Relaxed crystal structures

Bi2MoO6 (Fmm2), relaxed in r2SCAN+U:
{"group": "Fmm2", "cell": {"a": 5.551, "b": 16.165, "c": 5.644}, "sites": [["Mo", "4a", 0, 0, 0], ["Bi", "8c", 0, 0.3273, 0.0515], ["O", "8d", 0.2473, 0, 0.1952], ["O", "8c", 0, 0.1116, 0.9208], ["O", "8b", 0.25, 0.25, 0.2435]]}

NaMoO3 (Pm-3m), relaxed in r2SCAN+U:
{"group": "Pm-3m", "cell": {"a": 3.876}, "sites": [["Na", "1a", 0, 0, 0], ["Mo", "1b", 0.5, 0.5, 0.5], ["O", "3c", 0, 0.5, 0.5]]}

MoTeO6 (R-3), relaxed in r2SCAN+U:
{"group": "R-3", "cell": {"a": 5.045, "c": 13.121}, "sites": [["Mo", "3a", 0, 0, 0], ["Te", "3b", 0, 0, 0.5], ["O", "18f", 0.0002, 0.3919, 0.7495]]}

CuMoO4 (I-4), relaxed in r2SCAN+U:
{"group": "I-4", "cell": {"a": 6.425, "c": 4.599}, "sites": [["Mo", "2a", 0, 0, 0], ["Cu", "2c", 0, 0.5, 0.25], ["O", "8g", 0.0708, 0.2137, 0.2214]]}

CrMoO6 (Pm), relaxed in r2SCAN+U:
{"group": "Pm", "cell": {"a": 4.1, "b": 6.212, "c": 5.18, "beta": 114.51}, "sites": [["Cr", "1a", 0.21, 0, 0.019], ["O", "1a", 0.5741, 0, 0.2885], ["O", "1a", 0.2903, 0, 0.7492], ["Mo", "1b", 0.9752, 0.5, 0.1923], ["O", "1b", 0.2318, 0.5, 0.543], ["O", "1b", 0.5422, 0.5, 0.1673], ["O", "2c", 0.9752, 0.2337, 0.019]]}

Tl2MoO6 (I-42m), relaxed in r2SCAN+U:
{"group": "I-42m", "cell": {"a": 4.096, "c": 15.057}, "sites": [["Tl", "4e", 0, 0, 0.3161], ["Mo", "2a", 0, 0, 0], ["O", "4d", 0, 0.5, 0.25], ["O", "8i", 0.2428, 0.2428, 0.0707]]}

MoPoO6 (R-3), relaxed in r2SCAN+U:
{"group": "R-3", "cell": {"a": 5.114, "c": 13.588}, "sites": [["Mo", "3a", 0, 0, 0], ["Po", "3b", 0, 0, 0.5], ["O", "18f", 0.0127, 0.3787, 0.7462]]}

La2MoO6 (I-42m), relaxed in r2SCAN+U:
{"group": "I-42m", "cell": {"a": 4.287, "c": 16.223}, "sites": [["La", "4e", 0, 0, 0.3202], ["Mo", "2a", 0, 0, 0], ["O", "4d", 0, 0.5, 0.25], ["O", "8i", 0.231, 0.231, 0.0662]]}

VMoO5 (Cm), relaxed in r2SCAN+U:
{"group": "Cm", "cell": {"a": 11.776, "b": 3.734, "c": 4.183, "beta": 90.79}, "sites": [["Mo", "2a", 0.146, 0, 0.1], ["V", "2a", 0.8459, 0, 0.8856], ["O", "2a", 0.1416, 0, 0.5031], ["O", "2a", 0.8446, 0, 0.5064], ["O", "2a", 0.3116, 0, -0.0157], ["O", "2a", 0.6772, 0, -0.0105], ["O", "2a", -0.0097, 0, -0.0093]]}
